Relaxed structures: I-43d Bi4Ge3O12(110) on Fm-3m Rb2S(110)

1 cell of Bi4Ge3O12(110) on 2 of Rb2S(110), with [1-11] along [1-1-2]; the film is strained by +4.2% and +4.2% in the plane and −1.8% along its normal. The learned potential PET-MAD placed the film on the substrate, for up to three pairs of terminations. DFT then relaxed up to 6 Å on each side of the interface, with the rest of the substrate held and the rest of the film rigid, and the same atoms of each slab alone.

The interface (20 Bi, 15 Ge, 60 O, 28 Rb and 14 S atoms), relaxed in r2SCAN+rVV10:
137
Lattice="5.4566 7.7169 0 -5.4566 7.7169 0 0 0 50.4" pbc="T T F"
Rb -2.732 5.889 7.521
Rb 2.725 5.889 7.521
Rb -2.733 9.541 7.521
Rb 2.724 9.541 7.521
S -0.009 7.714 7.753
S 5.448 7.713 7.753
S 2.721 3.857 10.198
S 2.721 11.574 10.198
Rb -0.003 1.948 10.344
Rb -0.005 5.764 10.35
Rb -0.003 9.665 10.344
Rb -0.005 13.481 10.35
S 0 0 13.03
Rb -2.728 5.788 13.03
Rb 2.728 5.788 13.03
S 0 7.717 13.03
Rb -2.728 9.646 13.03
Rb 2.728 9.646 13.03
Rb 0 1.929 15.758
S -2.728 3.858 15.758
S 2.728 3.858 15.758
Rb 0 5.788 15.758
Rb 0 9.646 15.758
Rb 0 13.505 15.758
S 0 0 18.486
Rb -2.728 5.788 18.486
Rb 2.728 5.788 18.486
S 0 7.717 18.486
Rb -2.728 9.646 18.486
Rb 2.728 9.646 18.486
Rb 0.027 5.766 21.028
S -2.695 3.824 21.109
Rb 0.056 9.615 21.226
Rb 0.029 1.92 21.274
S -2.679 11.559 21.317
Rb -0.021 13.497 21.277
S -0.088 7.535 23.715
Rb -2.623 5.124 23.977
S -4.627 7.876 24.04
Rb 1.035 4.466 24.201
Rb -1.91 10.04 24.581
Rb 2.546 8.833 25.18
Bi -0.227 13.24 25.805
O -0.508 2.42 25.946
O -0.827 5.239 25.909
O 3.159 5.284 25.868
Ge 0.495 1.014 26.052
Bi -0.74 7.342 26.347
O 2.233 11.296 26.636
O 5.058 7.352 26.816
O -3.457 8.973 26.911
O -0.237 9.873 26.914
O 1.274 7.117 27.02
Ge 2.189 5.659 27.332
Bi -1.137 3.954 27.504
O 1.286 4.226 27.717
Ge 0.91 10.871 27.725
O 0.064 12.514 27.777
O -1.471 6.247 28.268
O 3.149 6.131 28.713
Bi -3.117 10.075 28.768
Bi -0.213 14.201 29.248
O 0.281 2.062 29.253
O 1.431 10.378 29.332
Ge -2.102 6.643 29.828
O -2.862 8.212 30.021
O -3.435 5.511 30.085
Bi 1.685 7.576 30.14
O 3.809 8.089 30.433
O -0.658 12.571 30.544
Ge -0.68 1.831 30.705
O -0.723 6.579 30.918
O -1.653 3.226 31.089
Bi 1.693 11.464 31.24
O -2.739 10.789 31.301
O 2.058 5.85 31.415
Ge -2.07 12.406 31.574
O 1.399 8.842 31.863
O 0.282 1.424 32.112
Bi -0.296 5.143 32.482
Bi -3.02 8.996 32.516
O -2.448 5.293 32.896
O -1.324 12.693 33.135
Ge 0.655 8.552 33.424
O -0.676 9.71 33.58
O -0.011 6.933 33.698
Bi 4.418 7.604 33.761
O -4.384 7.097 33.912
O -3.449 10.433 34.08
Ge -3.421 5.673 34.311
O 2.006 8.698 34.536
O 1.124 11.924 34.7
O -0.138 4.368 34.928
Bi -1.03 11.452 34.876
O -0.612 1.568 35.086
Ge 0.649 2.802 35.199
O 4.136 6.387 35.509
O -2.454 6.128 35.715
Bi -0.3 6.209 36.127
Bi 2.424 10.068 36.136
O 0.272 9.981 36.559
O 1.407 2.532 36.757
Ge 3.374 6.659 37.065
O 2.114 5.424 37.172
O 2.584 8.224 37.332
Bi -3.763 7.596 37.391
O -1.609 8.056 37.568
O -0.719 4.838 37.727
Ge -0.693 9.518 37.962
O -0.7 14.403 38.144
O -1.695 10.954 38.167
Bi 1.657 3.787 38.511
O -3.405 5.787 38.548
O 2.721 10.716 38.521
Ge -2.11 4.603 38.769
O -3.901 8.659 39.272
Bi -0.263 12.611 39.262
O 0.205 9.44 39.514
O 3.124 5.14 39.899
Bi 2.952 8.801 39.888
O -1.593 4.842 40.421
Ge -4.679 8.251 40.783
O 0.013 14.291 40.816
O 1.569 7.251 40.935
O -0.571 1.604 41.034
Ge 2.253 5.719 41.34
Bi -1.521 7.348 41.321
Ge 0.385 9.942 41.279
O 2.106 10.039 41.415
O -0.152 11.638 41.443
O 1.116 4.405 41.545
O -3.517 7.956 42.044
Bi -0.833 4.055 42.219
O -0.611 9.017 42.31
O 3.352 5.811 42.73
Bi -0.079 13.329 42.699
O -1.262 6 42.861

The strained slab of I-43d Bi4Ge3O12(110) alone (20 Bi, 15 Ge and 60 O atoms), relaxed in r2SCAN+rVV10:
95
Lattice="5.4566 7.7169 0 -5.4566 7.7169 0 0 0 30.24" pbc="T T F"
O -0.926 5.45 6.609
Bi -0.09 12.95 6.737
O 3.289 5.043 6.885
O 0.908 10.921 7.044
O -0.523 2.327 7.14
Bi -0.716 7.438 7.24
O 1.302 7.154 7.767
O -0.191 14.967 7.93
Ge 0.325 1.2 8.11
Ge 2.195 5.678 8.102
O -3.391 8.922 8.055
Bi -0.992 4.141 8.205
O 1.102 4.394 8.626
Ge 0.588 10.705 8.747
O -0.02 12.433 8.796
O -1.42 6.548 9.033
O -0.677 9.501 8.989
O 3.09 6.117 9.57
Bi -2.658 10.137 9.656
O 0.125 1.821 9.906
O 1.717 10.447 10.052
Bi -0.251 14.138 10.136
Ge -2.08 6.738 10.635
O -3.357 5.555 10.867
Bi 1.666 7.528 10.911
O -2.783 8.332 10.891
O -0.65 12.377 11.333
O 3.747 8.017 11.368
Ge -0.737 1.757 11.492
O -0.712 6.56 11.708
O -1.641 3.206 11.878
Bi 1.705 11.444 12.03
O -2.727 10.769 12.091
O 2.07 5.831 12.205
Ge -2.059 12.387 12.364
O 1.411 8.822 12.653
O 0.294 1.404 12.902
Bi -0.284 5.123 13.272
Bi -3.009 8.977 13.306
O -2.436 5.273 13.686
O -1.312 12.674 13.925
Ge 0.667 8.532 14.214
O -0.664 9.69 14.37
O 0.001 6.913 14.488
Bi 4.43 7.584 14.551
O -4.372 7.077 14.702
O -3.437 10.413 14.87
Ge -3.41 5.653 15.101
O 2.017 8.679 15.325
O 1.136 11.904 15.49
O -0.126 4.348 15.718
Bi -1.018 11.432 15.666
O -0.601 1.548 15.876
Ge 0.661 2.782 15.989
O 4.148 6.367 16.299
O -2.442 6.108 16.505
Bi -0.288 6.189 16.917
Bi 2.436 10.048 16.925
O 0.284 9.961 17.349
O 1.419 2.512 17.547
Ge 3.386 6.639 17.854
O 2.126 5.405 17.962
O 2.596 8.204 18.122
Bi -3.751 7.576 18.181
O -1.597 8.036 18.358
O -0.707 4.818 18.517
Ge -0.681 9.498 18.752
O -0.688 14.383 18.934
O -1.683 10.934 18.956
Bi 1.669 3.767 19.301
O -3.393 5.767 19.338
O 2.733 10.696 19.311
Ge -2.098 4.584 19.559
O -3.889 8.639 20.062
Bi -0.252 12.591 20.052
O 0.217 9.42 20.304
O 3.136 5.12 20.688
Bi 2.964 8.781 20.678
O -1.581 4.822 21.211
Ge -4.667 8.231 21.573
O 0.025 14.271 21.606
O 1.581 7.231 21.724
O -0.559 1.584 21.824
Ge 2.265 5.699 22.13
Bi -1.51 7.329 22.11
Ge 0.396 9.922 22.068
O 2.118 10.02 22.205
O -0.141 11.618 22.233
O 1.128 4.386 22.335
O -3.505 7.937 22.834
Bi -0.821 4.036 23.008
O -0.599 8.997 23.1
O 3.364 5.792 23.52
Bi -0.067 13.309 23.489
O -1.25 5.98 23.651

The interface (20 Bi, 15 Ge, 60 O, 28 Rb and 14 S atoms), relaxed in r2SCAN+rVV10:
137
Lattice="5.4566 7.7169 0 -5.4566 7.7169 0 0 0 50.4" pbc="T T F"
Rb -2.732 5.889 7.299
Rb 2.725 5.889 7.299
Rb -2.733 9.541 7.299
Rb 2.724 9.541 7.299
S -0.009 7.714 7.53
S 5.448 7.713 7.53
S 2.721 3.857 9.976
S 2.721 11.574 9.976
Rb -0.003 1.948 10.122
Rb -0.005 5.764 10.127
Rb -0.003 9.665 10.122
Rb -0.005 13.481 10.127
S 0 0 12.807
Rb -2.728 5.788 12.807
Rb 2.728 5.788 12.807
S 0 7.717 12.807
Rb -2.728 9.646 12.807
Rb 2.728 9.646 12.807
Rb 0 1.929 15.536
S -2.728 3.858 15.536
S 2.728 3.858 15.536
Rb 0 5.788 15.536
Rb 0 9.646 15.536
Rb 0 13.505 15.536
S 0 0 18.264
Rb -2.728 5.788 18.264
Rb 2.728 5.788 18.264
S 0 7.717 18.264
Rb -2.728 9.646 18.264
Rb 2.728 9.646 18.264
Rb 0.073 2.186 20.789
Rb -0.019 13.336 20.779
Rb 0.482 9.559 21.016
S -2.628 4.06 21.064
S -2.379 11.117 21.088
Rb -1.921 7.118 21.928
Rb 2.214 5.826 22.961
S 4.899 7.659 23.184
Rb -1.712 2.819 23.907
S 0.855 8.592 24.129
Rb -2.134 10.132 24.267
O -2.671 7.213 24.423
Rb 1.012 12.334 24.444
O -1.546 12.756 25.267
Bi 4.393 7.472 25.658
O 0.868 1.352 25.915
Ge -3.403 7.676 25.887
Bi 0.169 7.101 26.119
O 3.413 9.567 26.447
O -4.555 6.475 26.47
Ge 3.135 4.96 26.823
O 2.202 6.462 26.806
O -2.009 8.045 26.917
O 2.304 3.429 27.042
O 1.359 11.339 27.262
Ge 2.069 9.761 27.548
Bi 0.381 2.727 27.599
O 0.617 8.664 27.552
O -0.179 5.207 27.899
O -1.225 12.863 28.2
Bi -1.49 9.236 28.626
Bi 0.973 12.989 28.554
O -3.911 9.151 29.014
O 2.783 9.416 29.126
Ge -0.8 5.693 29.447
O -1.424 7.368 29.668
O -2.183 4.647 29.795
Bi 2.957 6.691 29.816
O -0.366 14.908 29.99
O 0.499 11.512 30.113
Ge 0.559 0.901 30.408
O 0.533 5.674 30.615
O -0.397 2.321 30.785
Bi 2.949 10.558 30.937
O -1.483 9.883 30.998
O 3.315 4.945 31.112
Ge -0.814 11.501 31.271
O 2.655 7.937 31.559
O -3.919 8.235 31.809
Bi 0.96 4.237 32.179
Bi -1.764 8.091 32.212
O -1.192 4.388 32.593
O -0.068 11.788 32.832
Ge 1.911 7.646 33.121
O 0.58 8.804 33.277
O 1.245 6.027 33.395
Bi 0.217 14.415 33.458
O -3.128 6.192 33.609
O -2.193 9.528 33.777
Ge -2.165 4.767 34.008
O 3.262 7.793 34.232
O 2.38 11.018 34.397
O 1.119 3.462 34.625
Bi 0.226 10.546 34.573
O -4.813 8.38 34.783
Ge -3.552 9.613 34.896
O -0.064 13.198 35.206
O -1.198 5.223 35.412
Bi 0.956 5.303 35.823
Bi 3.68 9.162 35.832
O 1.529 9.075 36.256
O -2.793 9.343 36.454
Ge -0.826 13.47 36.761
O -2.086 12.236 36.869
O 3.84 7.318 37.029
Bi -2.506 6.69 37.088
O -0.353 7.15 37.265
O 0.537 3.932 37.424
Ge 0.564 8.612 37.659
O 0.587 13.511 37.827
O -0.361 10.036 38.075
O -1.401 2.064 38.196
O -2.146 4.872 38.241
Bi -2.471 10.511 38.21
Ge -0.839 3.725 38.505
O -2.758 8.019 38.828
O 1.487 8.14 39.11
Bi 3.902 7.891 39.342
Bi 1.04 12.166 39.519
O -1.063 12.617 39.722
O -0.355 3.952 40.194
Ge -3.383 7.729 40.464
O 0.483 0.881 40.579
O -3.798 6.059 40.701
O 2.293 6.12 40.739
Bi 0.39 7.018 40.679
O 3.291 9.417 40.802
Ge 3.331 4.783 41.118
O -2.76 10.814 41.069
O -2.025 8.177 41.492
O 0.541 10.565 41.462
Bi -0.417 2.562 41.785
Ge 1.963 9.663 42.039
O 1.125 8.135 42.296
Bi -1.337 10.117 42.55
O -1.417 12.322 42.687
O 3.093 10.425 43.083

The strained slab of I-43d Bi4Ge3O12(110) alone (20 Bi, 15 Ge and 60 O atoms), relaxed in r2SCAN+rVV10:
95
Lattice="5.4566 7.7169 0 -5.4566 7.7169 0 0 0 32" pbc="T T F"
O -2.121 7.011 6.891
O -1.749 12.656 7.213
Bi 4.29 7.072 7.54
O -4.21 9.112 7.869
Ge -3.323 7.594 7.987
Bi -0.29 6.989 8.264
O 0.788 14.231 8.39
O 3.47 8.94 8.488
Ge -1.947 12.317 8.9
O -2.055 7.749 9.286
O 3.401 6.334 9.363
O 2.123 11.2 9.359
Bi 0.466 2.502 9.475
O 2.279 3.532 9.531
O 0.596 8.679 9.503
Ge 2.222 9.481 9.585
O -0.622 11.676 9.845
O -0.213 5.604 9.876
Bi 1.178 12.692 10.453
Bi -1.46 9.33 10.739
O -3.935 9.043 10.981
O 2.84 9.181 11.226
Ge -0.738 5.803 11.556
O -2.024 4.621 11.789
Bi 3.027 6.752 11.851
O -1.335 7.437 11.895
O -0.299 14.836 12.072
O 0.684 11.479 12.213
Ge -4.844 8.561 12.451
O 0.639 5.664 12.651
O -0.291 2.311 12.821
O -1.377 9.873 13.034
Bi 3.055 10.548 12.973
O 3.42 4.935 13.148
Ge -0.708 11.491 13.307
O 2.761 7.927 13.595
O -3.813 8.225 13.845
Bi 1.066 4.227 14.215
Bi -1.658 8.081 14.249
O -1.086 4.378 14.629
O 0.038 11.778 14.868
Ge 2.017 7.636 15.157
O 0.686 8.794 15.313
O 1.351 6.017 15.431
Bi 0.323 14.405 15.494
O -3.022 6.182 15.645
O -2.087 9.518 15.813
Ge -2.06 4.757 16.044
O 3.368 7.783 16.268
O 2.486 11.008 16.433
Bi 0.332 10.536 16.609
O 1.224 3.452 16.661
O -4.707 8.37 16.819
Ge -3.446 9.603 16.932
O 0.042 13.188 17.242
O -1.092 5.213 17.448
Bi 1.062 5.293 17.86
Bi 3.786 9.153 17.868
O 1.634 9.065 18.292
O -2.687 9.333 18.49
Ge -0.72 13.46 18.797
O -1.981 12.226 18.905
Bi -2.401 6.68 19.124
O 3.946 7.309 19.065
O -0.247 7.141 19.301
O 0.643 3.922 19.46
Ge 0.669 8.602 19.695
O 0.693 13.501 19.863
O -0.256 10.026 20.111
O -1.296 2.054 20.233
Bi -2.365 10.501 20.246
O -2.04 4.862 20.277
Ge -0.733 3.716 20.541
O -2.652 8.009 20.864
O 1.593 8.13 21.147
Bi 4.008 7.882 21.378
Bi 1.146 12.156 21.555
O -0.957 12.607 21.758
O -0.249 3.942 22.23
Ge -3.278 7.72 22.5
O 0.588 0.871 22.615
O -3.692 6.05 22.737
Bi 0.496 7.008 22.716
O 2.398 6.111 22.775
O 3.397 9.407 22.838
O -2.654 10.804 23.105
Ge -2.019 12.49 23.154
O -1.919 8.167 23.528
O 0.646 10.555 23.498
Bi -0.312 2.552 23.821
Ge 2.068 9.653 24.075
O 1.231 8.125 24.332
Bi -1.231 10.108 24.586
O -1.312 12.312 24.723
O 3.198 10.415 25.119
